Relaxed crystal structures

HfMo15C8 (P1), relaxed in r2SCAN:
{"group": "P1", "cell": {"a": 7.042, "b": 6.076, "c": 7.092, "alpha": 89.61, "beta": 84.66, "gamma": 90.18}, "sites": [["Hf", "1a", 0.1591, 0.1219, 0.9212], ["Mo", "1a", 0.6616, 0.1221, 0.417], ["Mo", "1a", 0.4178, 0.3807, 0.1669], ["Mo", "1a", 0.9175, 0.3832, 0.6583], ["Mo", "1a", 0.0872, 0.1227, 0.3348], ["Mo", "1a", 0.5936, 0.1151, 0.8329], ["Mo", "1a", 0.3338, 0.3764, 0.5839], ["Mo", "1a", 0.8303, 0.3812, 0.0915], ["Mo", "1a", 0.8316, 0.8723, 0.0855], ["Mo", "1a", 0.3357, 0.8752, 0.5806], ["Mo", "1a", 0.5824, 0.6157, 0.8377], ["Mo", "1a", 0.0851, 0.6262, 0.3388], ["Mo", "1a", 0.9078, 0.8777, 0.6659], ["Mo", "1a", 0.4186, 0.8743, 0.1659], ["Mo", "1a", 0.6702, 0.6206, 0.4143], ["Mo", "1a", 0.1668, 0.6233, 0.9147], ["C", "1a", 0.1234, 0.3876, 0.1349], ["C", "1a", 0.6242, 0.372, 0.6274], ["C", "1a", 0.875, 0.6213, 0.8739], ["C", "1a", 0.3772, 0.6236, 0.3771], ["C", "1a", 0.626, 0.1244, 0.125], ["C", "1a", 0.1231, 0.1229, 0.6173], ["C", "1a", 0.3829, 0.8699, 0.872], ["C", "1a", 0.875, 0.8792, 0.3736]]}

YMo15C8 (P1), relaxed in r2SCAN:
{"group": "P1", "cell": {"a": 7.053, "b": 6.098, "c": 7.166, "alpha": 89.3, "beta": 84.81, "gamma": 90.56}, "sites": [["Y", "1a", 0.1567, 0.1218, 0.9237], ["Mo", "1a", 0.6605, 0.1232, 0.4166], ["Mo", "1a", 0.4172, 0.3818, 0.173], ["Mo", "1a", 0.918, 0.3878, 0.652], ["Mo", "1a", 0.0862, 0.1248, 0.3351], ["Mo", "1a", 0.6024, 0.1042, 0.8324], ["Mo", "1a", 0.3343, 0.3753, 0.5796], ["Mo", "1a", 0.8255, 0.3867, 0.0972], ["Mo", "1a", 0.8224, 0.8651, 0.0911], ["Mo", "1a", 0.3353, 0.8738, 0.5789], ["Mo", "1a", 0.5846, 0.6054, 0.8387], ["Mo", "1a", 0.0856, 0.6313, 0.3417], ["Mo", "1a", 0.9036, 0.8777, 0.6634], ["Mo", "1a", 0.4235, 0.8694, 0.1642], ["Mo", "1a", 0.6713, 0.6178, 0.415], ["Mo", "1a", 0.1671, 0.623, 0.9174], ["C", "1a", 0.1205, 0.397, 0.1429], ["C", "1a", 0.6236, 0.3658, 0.6294], ["C", "1a", 0.8782, 0.6208, 0.8722], ["C", "1a", 0.3777, 0.6258, 0.3792], ["C", "1a", 0.6249, 0.1265, 0.125], ["C", "1a", 0.122, 0.1229, 0.6086], ["C", "1a", 0.3922, 0.8605, 0.8683], ["C", "1a", 0.8734, 0.8802, 0.3733]]}

ErMo15C8 (P1), relaxed in r2SCAN:
{"group": "P1", "cell": {"a": 7.047, "b": 6.093, "c": 7.15, "alpha": 89.34, "beta": 84.81, "gamma": 90.48}, "sites": [["Er", "1a", 0.1567, 0.1217, 0.9235], ["Mo", "1a", 0.6607, 0.1229, 0.4167], ["Mo", "1a", 0.4174, 0.3817, 0.1718], ["Mo", "1a", 0.9181, 0.3868, 0.6531], ["Mo", "1a", 0.0869, 0.1243, 0.3345], ["Mo", "1a", 0.6007, 0.1059, 0.8324], ["Mo", "1a", 0.3336, 0.3758, 0.5809], ["Mo", "1a", 0.8268, 0.3857, 0.0964], ["Mo", "1a", 0.824, 0.8665, 0.09], ["Mo", "1a", 0.3351, 0.8741, 0.5796], ["Mo", "1a", 0.5838, 0.6068, 0.8387], ["Mo", "1a", 0.0856, 0.6307, 0.3408], ["Mo", "1a", 0.9043, 0.8781, 0.664], ["Mo", "1a", 0.4224, 0.8706, 0.1645], ["Mo", "1a", 0.6713, 0.618, 0.415], ["Mo", "1a", 0.167, 0.6229, 0.9167], ["C", "1a", 0.1213, 0.3955, 0.1413], ["C", "1a", 0.6236, 0.3666, 0.6292], ["C", "1a", 0.8775, 0.6209, 0.8724], ["C", "1a", 0.3777, 0.6255, 0.3791], ["C", "1a", 0.6253, 0.1263, 0.1249], ["C", "1a", 0.1221, 0.1229, 0.6099], ["C", "1a", 0.3905, 0.8622, 0.8694], ["C", "1a", 0.8737, 0.8802, 0.3734]]}

HoMo15C8 (P1), relaxed in r2SCAN:
{"group": "P1", "cell": {"a": 7.049, "b": 6.095, "c": 7.156, "alpha": 89.31, "beta": 84.82, "gamma": 90.52}, "sites": [["Ho", "1a", 0.1564, 0.1211, 0.9239], ["Mo", "1a", 0.6605, 0.1224, 0.4168], ["Mo", "1a", 0.4172, 0.3812, 0.1724], ["Mo", "1a", 0.918, 0.3865, 0.6528], ["Mo", "1a", 0.0865, 0.1241, 0.3348], ["Mo", "1a", 0.6012, 0.1048, 0.8326], ["Mo", "1a", 0.3337, 0.3752, 0.5808], ["Mo", "1a", 0.8262, 0.3856, 0.0969], ["Mo", "1a", 0.8233, 0.8656, 0.0905], ["Mo", "1a", 0.3351, 0.8734, 0.5795], ["Mo", "1a", 0.5839, 0.6056, 0.8388], ["Mo", "1a", 0.0855, 0.6307, 0.3411], ["Mo", "1a", 0.9039, 0.8774, 0.664], ["Mo", "1a", 0.4227, 0.8696, 0.1645], ["Mo", "1a", 0.6712, 0.6173, 0.4152], ["Mo", "1a", 0.167, 0.6223, 0.917], ["C", "1a", 0.1209, 0.3958, 0.1421], ["C", "1a", 0.6235, 0.3657, 0.6294], ["C", "1a", 0.8776, 0.6204, 0.8725], ["C", "1a", 0.3776, 0.6251, 0.3793], ["C", "1a", 0.625, 0.1259, 0.125], ["C", "1a", 0.1219, 0.1223, 0.6094], ["C", "1a", 0.3911, 0.861, 0.8691], ["C", "1a", 0.8734, 0.8797, 0.3735]]}

ErMo15C8 (P1), relaxed in r2SCAN:
{"group": "P1", "cell": {"a": 8.045, "b": 7.048, "c": 7.689, "alpha": 65.82, "beta": 54.06, "gamma": 61.86}, "sites": [["Er", "1a", 0.9834, 0.0931, 0.1405], ["Mo", "1a", 0.4804, 0.601, 0.6445], ["Mo", "1a", 0.3595, 0.2272, 0.0255], ["Mo", "1a", 0.85, 0.7247, 0.5374], ["Mo", "1a", 0.3942, 0.0303, 0.7276], ["Mo", "1a", 0.8897, 0.5434, 0.2233], ["Mo", "1a", 0.7671, 0.1477, 0.6102], ["Mo", "1a", 0.2908, 0.6339, 0.0976], ["Mo", "1a", 0.0253, 0.8925, 0.8402], ["Mo", "1a", 0.5174, 0.3982, 0.3603], ["Mo", "1a", 0.6551, 0.7787, 0.9678], ["Mo", "1a", 0.1447, 0.274, 0.4726], ["Mo", "1a", 0.6015, 0.9687, 0.2777], ["Mo", "1a", 0.103, 0.4829, 0.7718], ["Mo", "1a", 0.2398, 0.8471, 0.3944], ["Mo", "1a", 0.7153, 0.3708, 0.8974], ["C", "1a", 0.337, 0.9264, 0.0563], ["C", "1a", 0.8155, 0.4378, 0.5565], ["C", "1a", 0.1885, 0.5639, 0.9384], ["C", "1a", 0.6714, 0.0604, 0.4544], ["C", "1a", 0.6893, 0.071, 0.9398], ["C", "1a", 0.1861, 0.5622, 0.4363], ["C", "1a", 0.8037, 0.4549, 0.0646], ["C", "1a", 0.3119, 0.9404, 0.5666]]}

ErMo15C8 (P1), relaxed in PBEsol:
{"group": "P1", "cell": {"a": 7.991, "b": 7.011, "c": 7.64, "alpha": 65.73, "beta": 54.09, "gamma": 61.84}, "sites": [["Er", "1a", 0.9831, 0.0932, 0.1395], ["Mo", "1a", 0.4797, 0.6015, 0.6446], ["Mo", "1a", 0.359, 0.2274, 0.0247], ["Mo", "1a", 0.8498, 0.7254, 0.5355], ["Mo", "1a", 0.3943, 0.0287, 0.728], ["Mo", "1a", 0.8903, 0.5415, 0.2233], ["Mo", "1a", 0.7669, 0.1476, 0.6092], ["Mo", "1a", 0.2894, 0.6351, 0.0978], ["Mo", "1a", 0.0242, 0.8926, 0.8411], ["Mo", "1a", 0.5173, 0.398, 0.3594], ["Mo", "1a", 0.6547, 0.7785, 0.9679], ["Mo", "1a", 0.1442, 0.2735, 0.4738], ["Mo", "1a", 0.6004, 0.97, 0.2775], ["Mo", "1a", 0.1023, 0.483, 0.7715], ["Mo", "1a", 0.2381, 0.8478, 0.3946], ["Mo", "1a", 0.7164, 0.3696, 0.8964], ["C", "1a", 0.3355, 0.927, 0.0567], ["C", "1a", 0.8145, 0.438, 0.5565], ["C", "1a", 0.1885, 0.5635, 0.9382], ["C", "1a", 0.6722, 0.0605, 0.4529], ["C", "1a", 0.6891, 0.0702, 0.9394], ["C", "1a", 0.1861, 0.5621, 0.4361], ["C", "1a", 0.8036, 0.4539, 0.064], ["C", "1a", 0.3114, 0.9402, 0.5661]]}

ErMo15C8 (Cm), relaxed in r2SCAN:
{"group": "Cm", "cell": {"a": 9.516, "b": 12.152, "c": 7.053, "beta": 131.48}, "sites": [["Er", "2a", 0, 0, 0], ["Mo", "2a", 0.0871, 0, 0.6767], ["Mo", "2a", 0.4997, 0, 0.0127], ["Mo", "2a", 0.5835, 0, 0.7019], ["Mo", "4b", 0.0784, 0.2447, 0.6999], ["Mo", "4b", 0.2218, 0.3725, 0.4941], ["Mo", "4b", 0.2451, 0.1264, 0.5189], ["Mo", "4b", 0.3352, 0.3723, 0.1967], ["Mo", "4b", 0.35, 0.1239, 0.2108], ["Mo", "4b", 0.4884, 0.2462, 0.0057], ["C", "2a", 0.3066, 0, 0.3774], ["C", "2a", 0.7892, 0, 0.3554], ["C", "4b", 0.2738, 0.366, 0.8431], ["C", "4b", 0.2859, 0.2499, 0.3485], ["C", "4b", 0.2887, 0.123, 0.859]]}
